Relaxed structures from a DFT study of an O vacancy in a stack of orthorhombic Hf0.5Zr0.5O2 between TiN(111) electrodes with 5.6 more O per nm²

They can include metastable forms and reference structures, such as a clean host or a free molecule. Learned potentials proposed many of the starting structures, and made any amorphous part.

A periodic cell (Hf36N60O161Ti80Zr36), relaxed in r2SCAN:
373
Lattice="15.1531 0 0 0 10.5307 0 -0.4786 1.3889 25.1728" pbc="T T T"
Ti 1.724 2.505 0.028
Ti 7.697 2.525 0.016
Ti 4.671 2.574 0.019
Ti 9.187 5.099 0.034
Ti 6.157 5.199 -0.001
Ti 12.293 5.253 0.013
Ti 1.699 7.785 0.042
Ti 4.652 7.848 0.013
Ti 7.734 7.805 0.007
Ti 10.728 7.823 0.023
Ti 3.172 10.373 0.048
Ti 9.192 10.353 0.04
Ti 3.208 5.129 0.071
N 12.25 3.463 0.999
N 1.666 0.778 1.129
N 4.687 0.794 1.121
N 7.698 0.784 1.129
N 10.718 0.782 1.098
N 13.775 0.846 1.051
N 0.184 3.444 1.075
N 6.194 3.44 1.117
N 1.65 6.037 1.116
N 7.701 6.05 1.123
N 10.747 6.027 1.074
N 4.692 6.078 1.142
N 13.781 6.095 1.116
N 0.135 8.709 1.074
N 6.201 8.701 1.109
N 12.271 8.727 1.08
N 3.19 3.407 1.17
N 9.188 3.384 1.162
N 9.219 8.648 1.159
N 3.176 8.669 1.173
Ti 13.79 4.324 2.243
Ti 0.12 1.674 2.276
Ti 3.163 1.669 2.306
Ti 6.197 1.683 2.31
Ti 9.226 1.663 2.302
Ti 12.277 1.7 2.252
Ti 1.662 4.302 2.295
Ti 4.701 4.297 2.335
Ti 7.692 4.289 2.325
Ti 10.727 4.285 2.273
Ti 0.118 6.949 2.293
Ti 3.192 6.947 2.325
Ti 6.198 6.946 2.307
Ti 9.227 6.934 2.305
Ti 12.273 6.958 2.295
Ti 1.666 9.572 2.296
Ti 4.687 9.559 2.322
Ti 7.708 9.558 2.323
Ti 10.733 9.567 2.285
Ti 13.777 9.609 2.262
N 1.648 2.557 3.536
N 10.746 2.554 3.53
N 13.775 2.571 3.507
N 0.134 5.196 3.525
N 12.263 5.196 3.512
N 1.643 7.822 3.537
N 10.751 7.817 3.54
N 13.777 7.836 3.522
N 0.133 10.464 3.526
N 12.263 10.473 3.509
N 4.691 2.54 3.57
N 7.712 2.533 3.576
N 3.172 5.187 3.558
N 6.197 5.169 3.573
N 9.221 5.17 3.554
N 4.693 7.812 3.575
N 7.714 7.798 3.572
N 6.197 10.433 3.566
N 9.219 10.437 3.555
N 3.174 10.452 3.557
Ti 1.641 0.817 4.782
Ti 4.695 0.792 4.81
Ti 7.694 0.764 4.825
Ti 10.739 0.804 4.78
Ti 13.777 0.805 4.769
Ti 0.127 3.443 4.766
Ti 3.17 3.434 4.803
Ti 6.214 3.393 4.844
Ti 9.231 3.436 4.801
Ti 12.269 3.454 4.754
Ti 7.695 6.031 4.828
Ti 1.643 6.079 4.784
Ti 4.693 6.058 4.81
Ti 10.735 6.063 4.784
Ti 13.783 6.064 4.783
Ti 0.125 8.709 4.774
Ti 3.163 8.699 4.804
Ti 6.21 8.655 4.836
Ti 9.234 8.693 4.795
Ti 12.277 8.72 4.76
N 12.264 1.709 5.947
N 1.644 4.33 5.948
N 10.746 4.34 5.934
N 10.75 9.608 5.926
N 6.194 1.629 6.039
N 0.138 1.686 5.971
N 3.166 1.703 5.951
N 9.239 1.66 5.985
N 4.673 4.287 5.998
N 13.766 4.327 5.966
N 6.193 6.892 6.037
N 9.24 6.921 5.988
N 0.142 6.953 5.974
N 3.168 6.971 5.959
N 12.269 6.971 5.951
N 7.72 9.528 6.033
N 1.646 9.6 5.954
N 4.671 9.553 5.994
N 13.768 9.598 5.963
N 7.72 4.264 6.052
Ti 1.684 2.587 7.045
Ti 10.769 2.619 7.039
Ti 13.777 2.588 7.049
Ti 3.138 5.238 7.048
Ti 12.208 5.212 7.03
Ti 1.683 7.852 7.049
Ti 10.773 7.889 7.034
Ti 12.214 10.479 7.028
Ti 4.651 2.542 7.097
Ti 7.729 2.471 7.115
Ti 6.172 5.123 7.11
Ti 0.148 5.196 7.06
Ti 9.27 5.177 7.096
Ti 4.666 7.819 7.102
Ti 7.724 7.758 7.101
Ti 13.78 7.856 7.054
Ti 6.18 10.382 7.112
Ti 9.262 10.442 7.085
Ti 0.144 10.461 7.058
Ti 3.144 10.506 7.052
O 1.622 0.863 8.329
O 10.746 0.873 8.267
O 3.16 3.5 8.278
O 12.298 3.504 8.325
O 1.63 6.123 8.334
O 10.756 6.17 8.268
O 3.164 8.769 8.284
O 12.299 8.78 8.312
O 4.556 0.646 8.538
O 7.547 0.651 8.532
O 13.969 0.813 8.528
O 9.353 3.288 8.548
O -0.028 3.437 8.524
O 4.559 5.909 8.535
O 13.986 6.077 8.535
O 6.348 8.52 8.532
O 9.345 8.547 8.486
O -0.036 8.708 8.54
O 6.363 3.261 8.559
O 7.468 5.873 8.595
Hf 0.47 1.776 9.786
Hf 13.468 4.418 9.776
Hf 0.475 7.038 9.793
Hf 13.469 9.674 9.777
Hf 5.877 1.557 9.893
Hf 8.023 4.186 9.9
Hf 5.907 6.806 9.897
Hf 8.042 9.479 9.862
Hf 10.611 1.948 10
Hf 3.313 4.577 10.011
Hf 10.591 7.204 10.032
Hf 3.316 9.838 10.023
O 9.314 5.711 10.639
O 12.106 5.797 10.609
O 1.853 8.437 10.648
O 12.081 11.074 10.623
O 1.846 3.174 10.651
O 4.604 3.13 10.757
O 12.018 3.253 10.846
O 4.619 8.392 10.781
O 12.042 8.52 10.836
O 9.298 11.078 10.757
O 1.915 0.625 10.866
O 1.924 5.891 10.871
O 7.234 7.875 10.918
O 6.708 10.498 10.949
O 7.173 2.627 10.992
O 14.511 3.18 11.134
O 14.518 8.436 11.15
O 14.575 11.067 11.135
O 6.865 5.33 11.173
O 14.584 5.813 11.157
O 4.485 5.897 11.23
O 9.463 8.643 11.157
O 4.449 0.659 11.261
O 9.472 3.274 11.262
Zr 13.04 1.905 12.142
Zr 3.083 2.107 12.089
Zr 10.852 4.692 12.057
Zr 3.097 7.366 12.087
Zr 10.848 9.992 12.055
Zr 0.909 4.543 12.173
Zr 13.048 7.185 12.157
Zr 0.907 9.808 12.165
O 10.644 6.791 12.254
Zr 8.447 1.684 12.427
Zr 5.478 4.312 12.448
Zr 8.357 6.871 12.396
Zr 5.461 9.601 12.436
O 1.656 3.05 13.441
O 11.82 3.188 13.4
O 12.371 5.625 13.376
O 2.139 5.831 13.441
O 1.653 8.314 13.431
O 6.867 8.314 13.421
O 11.896 8.519 13.413
O 12.304 10.964 13.411
O 2.115 11.094 13.443
O 6.885 3.139 13.499
O 7.027 10.995 13.456
O 9.506 5.188 13.631
O 4.327 2.641 13.701
O 4.319 7.912 13.692
O 9.609 10.51 13.671
O 14.197 2.424 13.88
O -0.198 5.051 13.918
O 14.201 7.682 13.881
O -0.231 10.334 13.886
O 9.224 2.544 14.096
O 4.752 5.223 14.102
O 9.169 7.817 14.081
O 4.691 10.486 14.113
Hf 10.903 6.871 14.535
Hf 10.916 1.575 14.611
Hf 0.719 1.547 14.703
Hf 3.035 4.22 14.658
Hf 13.251 4.171 14.662
Hf 0.728 6.81 14.698
Hf 5.851 6.88 14.721
Hf 3.016 9.48 14.668
Hf 8.092 9.482 14.703
Hf 13.25 9.47 14.68
Hf 5.828 1.608 14.757
Hf 8.107 4.22 14.767
O 12.184 5.588 15.841
O 11.86 2.94 15.899
O 7.111 5.604 15.945
O 11.837 8.202 15.882
O 12.196 10.837 15.921
O 1.753 2.935 15.955
O 6.784 2.961 16.039
O 2.098 5.568 15.968
O 1.751 8.196 15.962
O 6.802 8.248 15.997
O 2.084 10.832 15.982
O 7.136 10.868 15.983
O 9.802 6.299 16.279
O -0.297 1.02 16.449
O 9.828 1.052 16.375
O 4.124 3.68 16.395
O 14.228 3.669 16.45
O -0.286 6.291 16.442
O 14.243 8.938 16.434
O 4.119 8.953 16.409
O 4.779 1.098 16.515
O 9.151 3.708 16.491
O 4.782 6.362 16.517
O 9.156 8.995 16.451
Zr 13.199 1.911 17.214
Zr 10.844 4.579 17.154
Zr 8.228 7.188 17.233
Zr 13.204 7.196 17.167
Zr 10.814 9.832 17.212
Zr 3.11 1.939 17.284
Zr 8.202 1.918 17.26
Zr 0.728 4.552 17.258
Zr 5.741 4.571 17.276
Zr 3.128 7.202 17.273
Zr 0.722 9.819 17.292
Zr 5.754 9.83 17.266
O 12.193 5.844 18.405
O 11.829 3.207 18.457
O 7.137 5.893 18.514
O 11.855 8.471 18.455
O 7.136 11.141 18.537
O 12.185 11.112 18.522
O 1.757 3.247 18.57
O 6.812 3.263 18.597
O 2.083 5.871 18.563
O 1.774 8.515 18.581
O 6.799 8.518 18.586
O 2.07 11.151 18.581
O 9.779 5.197 18.849
O 14.255 2.52 18.93
O 9.222 7.823 18.936
O 14.253 7.827 18.917
O 9.784 10.44 18.946
O 9.199 2.535 18.988
O 4.15 2.578 19.015
O -0.316 5.182 18.968
O 4.719 5.187 19.008
O 4.161 7.838 19.015
O -0.31 10.438 19.022
O 4.721 10.46 18.997
Hf 13.161 4.256 19.694
Hf 10.896 6.892 19.713
Hf 10.848 1.644 19.768
Hf 0.7 1.658 19.819
Hf 5.814 1.661 19.777
Hf 3.084 4.283 19.843
Hf 8.217 4.296 19.789
Hf 0.694 6.914 19.768
Hf 5.82 6.917 19.779
Hf 3.129 9.536 19.841
Hf 8.172 9.527 19.805
Hf 13.166 9.508 19.754
O 12.163 5.583 20.919
O 11.843 2.96 21.032
O 11.819 8.236 21.021
O 7.101 5.562 21.072
O 7.108 10.838 21.08
O 12.195 10.909 21.128
O 1.7 2.966 21.164
O 6.761 2.967 21.197
O 2.067 5.613 21.164
O 1.682 8.239 21.179
O 6.804 8.198 21.206
O 2.118 10.862 21.17
O 14.212 3.625 21.337
O 9.696 6.224 21.26
O 9.229 3.603 21.436
O -0.354 6.331 21.404
O 4.727 6.279 21.418
O 14.165 8.952 21.416
O 4.746 11.549 21.426
O 9.727 11.498 21.387
O 4.117 3.632 21.544
O 9.223 8.857 21.46
O -0.314 11.534 21.518
O 4.13 8.869 21.55
Zr 8.197 1.912 22.241
Zr 10.816 9.799 22.224
Zr 3.146 1.913 22.271
Zr 13.271 2.05 22.338
Zr 10.84 4.666 22.287
Zr 3.128 7.099 22.317
Zr 8.226 7.067 22.29
Zr 0.602 9.787 22.264
Zr 0.458 4.686 22.363
Zr 5.689 4.667 22.387
Zr 5.687 9.911 22.393
Zr 13.266 7.241 22.515
O 11.701 6.246 23.305
O 14.057 5.466 23.607
O 11.828 3.185 23.726
O 11.837 8.761 23.723
O -0.303 3.005 23.818
O 9.533 5.319 23.769
O 7.001 5.82 23.751
O -0.269 8.388 23.811
O 7.166 11.006 23.776
O 5.709 3.188 23.909
O 1.446 5.698 23.906
O 4.207 5.705 23.86
O 5.707 8.472 23.93
O 1.215 10.903 23.925
O 4.21 10.955 23.86
O 13.307 11.147 23.881
O 8.646 2.851 23.992
O 2.721 2.968 23.977
O 8.708 8.189 23.973
O 2.706 8.271 23.968
O 10.211 10.891 23.951
Ti 13.378 3.995 25.08
Ti -0.362 6.615 25.104
Ti 13.297 9.217 25.106
Ti -0.306 11.88 25.144
Ti 11.764 11.876 25.147
Ti 10.167 3.914 25.162
Ti 5.709 11.848 25.161

A periodic cell (Hf36N60O161Ti80Zr36, net moment 0.9 μB), relaxed in r2SCAN:
373
Lattice="15.1531 0 0 0 10.5307 0 -0.4786 1.3889 25.1728" pbc="T T T"
Ti 1.714 2.497 0.027
Ti 7.692 2.523 0.013
Ti 4.666 2.571 0.01
Ti 9.172 5.086 0.03
Ti 12.281 5.247 0.016
Ti 1.689 7.776 0.038
Ti 4.647 7.844 0.006
Ti 7.726 7.8 0.004
Ti 10.726 7.819 0.022
Ti 9.185 10.346 0.037
Ti 3.168 10.369 0.043
Ti 3.204 5.123 0.065
N 12.244 3.458 1.001
N 1.66 0.772 1.128
N 4.68 0.791 1.117
N 7.691 0.779 1.127
N 10.712 0.775 1.098
N 13.769 0.841 1.052
N 0.177 3.438 1.075
N 6.187 3.436 1.114
N 1.647 6.03 1.115
N 7.694 6.046 1.122
N 10.737 6.019 1.073
N 4.685 6.073 1.136
N 13.775 6.089 1.107
N 0.129 8.704 1.073
N 6.193 8.698 1.106
N 12.266 8.722 1.081
N 3.183 3.402 1.165
N 9.184 3.376 1.163
N 9.214 8.643 1.157
N 3.168 8.664 1.166
Ti 13.783 4.319 2.243
Ti 0.114 1.669 2.276
Ti 3.156 1.665 2.304
Ti 6.189 1.677 2.306
Ti 9.219 1.656 2.302
Ti 12.273 1.695 2.254
Ti 1.656 4.298 2.293
Ti 4.692 4.292 2.33
Ti 7.685 4.284 2.324
Ti 10.721 4.28 2.274
Ti 0.109 6.94 2.288
Ti 3.184 6.944 2.321
Ti 6.191 6.94 2.301
Ti 9.22 6.929 2.302
Ti 12.27 6.956 2.293
Ti 1.659 9.568 2.294
Ti 4.679 9.554 2.318
Ti 7.701 9.553 2.321
Ti 10.727 9.563 2.284
Ti 13.769 9.602 2.263
N 10.739 2.55 3.53
N 1.639 2.552 3.535
N 13.768 2.566 3.508
N 0.125 5.19 3.524
N 12.257 5.191 3.511
N 1.635 7.816 3.535
N 10.744 7.812 3.538
N 13.77 7.831 3.522
N 0.125 10.459 3.526
N 12.257 10.468 3.509
N 4.682 2.536 3.566
N 7.704 2.53 3.572
N 3.162 5.182 3.554
N 6.189 5.166 3.568
N 9.215 5.166 3.551
N 4.683 7.808 3.569
N 7.706 7.795 3.568
N 3.166 10.448 3.554
N 6.189 10.431 3.562
N 9.212 10.432 3.554
Ti 1.632 0.81 4.782
Ti 4.686 0.787 4.808
Ti 7.686 0.765 4.819
Ti 10.733 0.8 4.781
Ti 13.768 0.8 4.769
Ti 0.117 3.44 4.768
Ti 3.159 3.428 4.801
Ti 6.203 3.392 4.835
Ti 9.224 3.433 4.8
Ti 12.262 3.449 4.756
Ti 7.688 6.029 4.82
Ti 1.632 6.073 4.783
Ti 4.681 6.052 4.804
Ti 10.729 6.059 4.783
Ti 13.774 6.059 4.782
Ti 0.118 8.706 4.774
Ti 3.152 8.694 4.799
Ti 6.2 8.656 4.827
Ti 9.224 8.69 4.793
Ti 12.268 8.715 4.76
N 12.256 1.706 5.949
N 1.631 4.325 5.948
N 10.742 4.339 5.938
N 12.259 6.967 5.949
N 10.743 9.608 5.926
N 6.183 1.625 6.035
N 0.129 1.681 5.976
N 3.157 1.699 5.952
N 9.23 1.659 5.979
N 4.66 4.286 5.989
N 7.712 4.261 6.041
N 13.76 4.319 5.965
N 0.132 6.945 5.978
N 6.179 6.887 6.024
N 9.233 6.921 5.983
N 3.157 6.966 5.959
N 7.713 9.525 6.025
N 1.636 9.595 5.952
N 4.66 9.554 5.984
N 13.759 9.591 5.965
Ti 1.675 2.586 7.048
Ti 10.754 2.613 7.037
Ti 3.126 5.229 7.044
Ti 12.215 5.208 7.032
Ti 1.672 7.851 7.049
Ti 10.762 7.893 7.032
Ti 3.133 10.499 7.048
Ti 12.21 10.479 7.034
Ti 7.719 2.469 7.11
Ti 4.645 2.55 7.093
Ti 13.768 2.584 7.057
Ti 6.166 5.115 7.101
Ti 0.133 5.183 7.071
Ti 9.254 5.178 7.089
Ti 7.708 7.747 7.096
Ti 4.659 7.827 7.092
Ti 13.767 7.847 7.058
Ti 6.174 10.366 7.111
Ti 9.251 10.442 7.08
Ti 0.134 10.454 7.062
O 1.612 0.858 8.328
O 10.737 0.876 8.261
O 3.153 3.502 8.278
O 12.29 3.507 8.336
O 1.619 6.12 8.333
O 10.766 6.175 8.254
O 3.156 8.769 8.279
O 12.289 8.781 8.317
O 9.313 8.568 8.446
O 4.553 0.651 8.525
O 7.548 0.655 8.515
O 13.953 0.792 8.523
O 6.345 3.265 8.535
O 9.33 3.294 8.516
O -0.034 3.423 8.512
O 4.549 5.916 8.511
O 7.464 5.891 8.542
O 13.954 6.061 8.539
O 6.308 8.532 8.487
O -0.044 8.694 8.536
Hf 0.461 1.781 9.789
Hf 13.406 4.431 9.834
Hf 0.473 7.033 9.797
Hf 13.458 9.656 9.794
Hf 5.866 1.566 9.886
Hf 8.024 4.199 9.885
Hf 5.869 6.83 9.875
Hf 8.064 9.491 9.861
Hf 10.619 1.945 10.011
Hf 3.301 4.576 10.023
Hf 10.595 7.144 10.036
Hf 3.305 9.843 10.024
O 9.292 5.713 10.549
O 1.852 8.436 10.646
O 12.076 11.049 10.623
O 1.835 3.173 10.652
O 12.061 5.799 10.687
O 4.596 3.137 10.752
O 4.613 8.404 10.777
O 9.302 11.053 10.751
O 1.911 0.631 10.868
O 11.995 3.24 10.875
O 1.91 5.893 10.878
O 7.214 7.907 10.867
O 12.047 8.468 10.864
O 6.72 10.525 10.943
O 7.146 2.656 10.985
O 14.497 3.179 11.126
O 6.818 5.362 11.093
O 9.484 8.609 11.134
O 14.573 11.06 11.128
O 4.447 0.664 11.248
O 9.451 3.236 11.224
O 14.577 5.807 11.154
O 4.462 5.908 11.221
O 14.533 8.432 11.155
Zr 13.044 1.897 12.146
Zr 3.087 2.114 12.091
Zr 3.098 7.37 12.09
Zr 10.85 9.964 12.054
Zr 0.913 4.542 12.19
Zr 10.724 4.655 12.224
Zr 13.093 7.167 12.184
Zr 0.911 9.815 12.177
Zr 8.29 6.859 12.344
Zr 8.418 1.665 12.399
Zr 5.532 4.317 12.438
O 10.428 6.677 12.409
Zr 5.462 9.612 12.435
O 1.67 3.056 13.446
O 11.845 3.141 13.413
O 12.417 5.634 13.362
O 2.159 5.831 13.444
O 1.658 8.318 13.434
O 6.849 8.321 13.402
O 11.88 8.471 13.404
O 12.31 10.935 13.402
O 7.029 10.976 13.449
O 2.119 11.1 13.447
O 6.888 3.109 13.488
O 4.331 2.646 13.699
O 4.318 7.916 13.697
O 9.629 10.456 13.68
O 14.214 2.434 13.872
O -0.177 5.058 13.938
O 14.223 7.692 13.894
O -0.228 10.341 13.894
O 9.209 2.492 14.079
O 4.787 5.218 14.096
O 4.696 10.497 14.113
O 9.065 7.693 14.215
O 10.013 4.977 14.269
Hf 10.93 1.567 14.609
Hf 10.885 6.847 14.596
Hf 0.723 1.555 14.71
Hf 5.85 1.62 14.747
Hf 3.062 4.224 14.659
Hf 8.181 4.224 14.73
Hf 13.242 4.187 14.658
Hf 0.751 6.812 14.713
Hf 5.878 6.881 14.702
Hf 3.024 9.488 14.673
Hf 8.098 9.462 14.704
Hf 13.241 9.456 14.675
O 11.866 2.963 15.897
O 7.179 5.641 15.904
O 12.274 5.635 15.877
O 11.854 8.249 15.901
O 12.22 10.861 15.911
O 1.775 2.945 15.954
O 6.809 2.994 16.009
O 2.129 5.576 15.97
O 1.772 8.203 15.962
O 6.777 8.284 15.99
O 2.097 10.841 15.985
O 7.157 10.893 15.969
O 9.86 1.075 16.394
O 4.146 3.691 16.403
O 14.246 3.676 16.444
O 14.257 8.95 16.434
O 4.12 8.969 16.423
O -0.276 1.036 16.468
O 4.801 1.116 16.52
O -0.239 6.316 16.476
O 4.819 6.371 16.507
O 9.917 6.409 16.515
O 9.141 9.043 16.486
O 9.123 3.727 16.578
Zr 10.851 4.601 17.131
Zr 13.204 1.929 17.207
Zr 5.79 4.584 17.24
Zr 8.225 7.227 17.23
Zr 13.211 7.202 17.17
Zr 10.839 9.842 17.209
Zr 3.124 1.947 17.284
Zr 8.211 1.932 17.253
Zr 0.741 4.56 17.255
Zr 3.152 7.205 17.27
Zr 0.732 9.826 17.291
Zr 5.771 9.846 17.253
O 12.227 5.834 18.425
O 11.83 3.203 18.45
O 7.166 5.879 18.495
O 11.858 8.463 18.461
O 7.151 11.13 18.533
O 12.206 11.107 18.513
O 1.767 3.25 18.567
O 6.804 3.25 18.58
O 2.108 5.872 18.564
O 1.785 8.514 18.575
O 6.8 8.513 18.575
O 2.084 11.153 18.582
O 14.255 2.526 18.939
O 9.84 5.149 18.933
O 14.263 7.832 18.934
O 9.177 2.503 19.031
O 4.144 2.571 19.037
O -0.291 5.176 18.985
O 4.746 5.184 18.994
O 4.166 7.834 19.027
O 9.197 7.813 18.989
O -0.29 10.437 19.037
O 9.818 10.427 18.974
O 4.736 10.46 19.002
Hf 13.16 4.264 19.687
Hf 10.896 6.885 19.7
Hf 10.862 1.646 19.758
Hf 0.708 1.664 19.814
Hf 5.825 1.659 19.768
Hf 3.104 4.292 19.829
Hf 8.225 4.284 19.774
Hf 0.711 6.915 19.759
Hf 5.838 6.908 19.761
Hf 3.134 9.544 19.832
Hf 8.179 9.533 19.794
Hf 13.174 9.507 19.75
O 12.198 5.61 20.943
O 11.84 2.982 21.029
O 11.815 8.249 21.02
O 7.125 5.579 21.06
O 7.125 10.858 21.08
O 12.211 10.926 21.122
O 1.702 2.981 21.165
O 6.761 2.983 21.189
O 2.088 5.624 21.167
O 6.801 8.218 21.195
O 1.688 8.25 21.172
O 2.128 10.872 21.17
O 14.209 3.635 21.348
O 9.733 6.267 21.305
O -0.331 6.345 21.41
O 4.752 6.285 21.415
O 14.157 8.962 21.431
O 9.759 11.529 21.41
O 4.763 11.56 21.434
O 4.123 3.647 21.547
O 9.217 3.632 21.46
O 9.209 8.897 21.488
O -0.303 11.546 21.523
O 4.132 8.882 21.553
Zr 8.21 1.928 22.231
Zr 10.827 9.811 22.219
Zr 3.156 1.927 22.259
Zr 13.27 2.054 22.327
Zr 0.469 4.691 22.35
Zr 10.847 4.676 22.28
Zr 3.15 7.118 22.299
Zr 8.228 7.098 22.272
Zr 0.604 9.792 22.257
Zr 5.709 4.668 22.37
Zr 5.7 9.919 22.383
Zr 13.255 7.226 22.482
O 11.706 6.247 23.318
O 14.053 5.466 23.603
O 11.828 3.181 23.729
O 11.834 8.759 23.726
O -0.305 3.005 23.827
O 9.558 5.305 23.795
O 7.012 5.815 23.751
O -0.274 8.384 23.818
O 7.161 11.001 23.782
O 5.706 3.19 23.906
O 1.429 5.68 23.923
O 4.205 5.711 23.858
O 5.704 8.471 23.924
O 1.206 10.893 23.931
O 4.207 10.955 23.863
O 13.299 11.15 23.88
O 8.64 2.845 24
O 2.715 2.962 23.976
O 8.7 8.179 23.983
O 2.701 8.262 23.965
O 10.209 10.885 23.96
Ti 13.374 3.991 25.075
Ti -0.358 6.607 25.099
Ti 13.294 9.215 25.101
Ti -0.313 11.877 25.141
Ti 11.759 11.868 25.147
Ti 10.166 3.907 25.164
Ti 5.677 6.584 25.165
Ti 5.703 11.844 25.157
